Relaxed surfaces of Fe5Al8 (I-43m)

Miller indices refer to the conventional cell with roughly a = 8.8 Å. A slab's termination, or an adsorbate's site, needn't be the most stable one. Unless it was free, the lattice is the bulk crystal's, which may come from another functional.

A (100) slab with H added as an adsorbate (32 Al, 20 Fe and 1 H atoms, net moment 0.3 μB), relaxed in r2SCAN with the first 26 atoms held:
53
Lattice="8.81 0 0 0 8.81 0 0 0 21.8796" pbc="T T F"
Al 2.786 0.3 5.925
Al 0.3 2.786 5.925
Al 8.51 6.024 5.925
Al 6.024 8.51 5.925
Fe 2.789 2.789 6.067
Fe 6.021 6.021 6.067
Al 5.337 3.473 6.27
Al 3.473 5.337 6.27
Fe 0 0 6.358
Al 7.112 1.698 7.114
Al 1.698 7.112 7.114
Fe 4.493 1.281 7.441
Fe 7.529 4.317 7.441
Fe 1.281 4.493 7.441
Fe 4.317 7.529 7.441
Al 1.678 1.678 7.951
Al 7.132 7.132 7.951
Al 3.516 3.516 8.27
Al 5.294 5.294 8.27
Fe 0 0 8.796
Fe 5.86 2.95 8.922
Fe 2.95 5.86 8.922
Al 6.124 0.427 9.234
Al 8.383 2.686 9.234
Al 0.427 6.124 9.234
Al 2.686 8.383 9.234
Al 3.976 1.731 10.121
Al 4.842 7.091 10.128
Al 1.725 3.988 10.153
Al 7.079 4.829 10.171
Fe 1.456 1.447 10.462
Fe 7.359 7.341 10.483
Fe 4.42 4.386 10.566
Al 7.936 0.863 11.11
Al 0.924 7.886 11.127
Al 6.086 2.696 11.423
Al 2.802 6.055 11.492
Fe 3.139 0.113 11.87
Fe 0.082 3.103 11.912
Fe 5.691 8.718 11.946
Fe 8.715 5.693 11.953
Al 2.716 2.709 12.261
Al 6.045 6.111 12.304
Fe 4.54 4.236 12.996
Al 0.956 0.924 13.101
Al 7.895 7.866 13.117
Fe 7.212 1.616 13.309
Al 4.697 1.595 13.444
Al 7.219 4.119 13.418
Al 1.562 4.672 13.447
Fe 1.644 7.186 13.376
Al 4.09 7.334 13.475
H 2.793 7.047 14.643

A (100) slab with H added as an adsorbate (32 Al, 20 Fe and 1 H atoms, net moment 0.2 μB), relaxed in r2SCAN with the first 26 atoms held:
53
Lattice="8.81 0 0 0 8.81 0 0 0 21.8796" pbc="T T F"
Al 2.786 0.3 5.925
Al 0.3 2.786 5.925
Al 8.51 6.024 5.925
Al 6.024 8.51 5.925
Fe 2.789 2.789 6.067
Fe 6.021 6.021 6.067
Al 5.337 3.473 6.27
Al 3.473 5.337 6.27
Fe 0 0 6.358
Al 7.112 1.698 7.114
Al 1.698 7.112 7.114
Fe 4.493 1.281 7.441
Fe 7.529 4.317 7.441
Fe 1.281 4.493 7.441
Fe 4.317 7.529 7.441
Al 1.678 1.678 7.951
Al 7.132 7.132 7.951
Al 3.516 3.516 8.27
Al 5.294 5.294 8.27
Fe 0 0 8.796
Fe 5.86 2.95 8.922
Fe 2.95 5.86 8.922
Al 6.124 0.427 9.234
Al 8.383 2.686 9.234
Al 0.427 6.124 9.234
Al 2.686 8.383 9.234
Al 1.725 3.972 10.136
Al 4.838 7.085 10.136
Al 3.975 1.728 10.156
Al 7.082 4.835 10.156
Fe 1.462 1.457 10.476
Fe 7.353 7.348 10.476
Fe 4.419 4.391 10.568
Al 7.927 0.883 11.11
Al 0.901 7.909 11.117
Al 6.092 2.718 11.427
Al 2.745 6.065 11.43
Fe 3.122 0.1 11.938
Fe 0.092 3.124 11.928
Fe 8.71 5.688 11.938
Fe 5.686 8.718 11.928
Al 2.704 2.744 12.295
Al 6.066 6.106 12.295
Fe 4.561 4.249 12.998
Al 0.936 0.932 13.11
Al 7.878 7.874 13.11
Fe 7.194 1.616 13.308
Fe 1.614 7.196 13.349
Al 4.693 1.589 13.432
Al 7.221 4.117 13.432
Al 1.612 4.756 13.464
Al 4.054 7.198 13.464
H 2.423 6.387 14.515

A (100) slab with CH3 added as an adsorbate (32 Al, 1 C, 20 Fe and 3 H atoms, net moment 0.2 μB), relaxed in r2SCAN with the first 26 atoms held:
56
Lattice="8.81 0 0 0 8.81 0 0 0 21.8796" pbc="T T F"
Al 2.786 0.3 5.925
Al 0.3 2.786 5.925
Al 8.51 6.024 5.925
Al 6.024 8.51 5.925
Fe 2.789 2.789 6.067
Fe 6.021 6.021 6.067
Al 5.337 3.473 6.27
Al 3.473 5.337 6.27
Fe 0 0 6.358
Al 7.112 1.698 7.114
Al 1.698 7.112 7.114
Fe 4.493 1.281 7.441
Fe 7.529 4.317 7.441
Fe 1.281 4.493 7.441
Fe 4.317 7.529 7.441
Al 1.678 1.678 7.951
Al 7.132 7.132 7.951
Al 3.516 3.516 8.27
Al 5.294 5.294 8.27
Fe 0 0 8.796
Fe 5.86 2.95 8.922
Fe 2.95 5.86 8.922
Al 6.124 0.427 9.234
Al 8.383 2.686 9.234
Al 0.427 6.124 9.234
Al 2.686 8.383 9.234
Al 3.961 1.7 10.07
Al 1.735 3.98 10.17
Al 7.068 4.767 10.232
Al 4.835 7.094 10.157
Fe 1.456 1.47 10.459
Fe 7.348 7.373 10.463
Fe 4.387 4.418 10.57
Al 7.874 0.955 11.098
Al 0.864 7.959 11.104
Al 2.704 6.123 11.4
Al 5.812 2.699 11.68
Fe 3.127 0.091 11.909
Fe 0.094 3.124 11.916
Fe 8.722 5.724 11.933
Fe 5.683 8.759 11.955
Al 2.865 2.676 12.258
Al 6.125 6.147 12.285
Fe 4.263 4.649 12.996
Al 0.972 0.979 13.083
Al 7.879 7.935 13.121
Fe 7.253 1.659 13.31
Fe 1.595 7.173 13.304
Al 7.255 4.15 13.444
Al 1.61 4.649 13.376
Al 4.101 7.206 13.417
Al 4.619 1.246 13.8
C 4.356 1.355 15.754
H 3.295 1.43 16.002
H 4.86 2.231 16.167
H 4.757 0.474 16.262

A (100) slab (32 Al and 20 Fe atoms), relaxed in r2SCAN with the first 26 atoms held:
52
Lattice="8.81 0 0 0 8.81 0 0 0 21.8796" pbc="T T F"
Al 2.786 0.3 5.925
Al 0.3 2.786 5.925
Al 8.51 6.024 5.925
Al 6.024 8.51 5.925
Fe 2.789 2.789 6.067
Fe 6.021 6.021 6.067
Al 5.337 3.473 6.27
Al 3.473 5.337 6.27
Fe 0 0 6.358
Al 7.112 1.698 7.114
Al 1.698 7.112 7.114
Fe 4.493 1.281 7.441
Fe 7.529 4.317 7.441
Fe 1.281 4.493 7.441
Fe 4.317 7.529 7.441
Al 1.678 1.678 7.951
Al 7.132 7.132 7.951
Al 3.516 3.516 8.27
Al 5.294 5.294 8.27
Fe 0 0 8.796
Fe 5.86 2.95 8.922
Fe 2.95 5.86 8.922
Al 6.124 0.427 9.234
Al 8.383 2.686 9.234
Al 0.427 6.124 9.234
Al 2.686 8.383 9.234
Al 3.978 1.718 10.147
Al 1.719 3.978 10.148
Al 7.092 4.83 10.15
Al 4.832 7.092 10.148
Fe 1.456 1.456 10.462
Fe 7.353 7.354 10.461
Fe 4.405 4.405 10.59
Al 7.921 0.889 11.11
Al 0.889 7.922 11.111
Al 6.081 2.725 11.432
Al 2.727 6.084 11.431
Fe 3.122 0.09 11.945
Fe 0.087 3.124 11.942
Fe 8.721 5.69 11.943
Fe 5.687 8.722 11.945
Al 2.708 2.706 12.267
Al 6.103 6.105 12.268
Fe 4.403 4.407 13.027
Al 0.932 0.936 13.113
Al 7.877 7.877 13.114
Fe 7.193 1.616 13.315
Fe 1.615 7.194 13.316
Al 4.704 1.62 13.461
Al 7.191 4.107 13.457
Al 1.619 4.702 13.457
Al 4.106 7.189 13.458
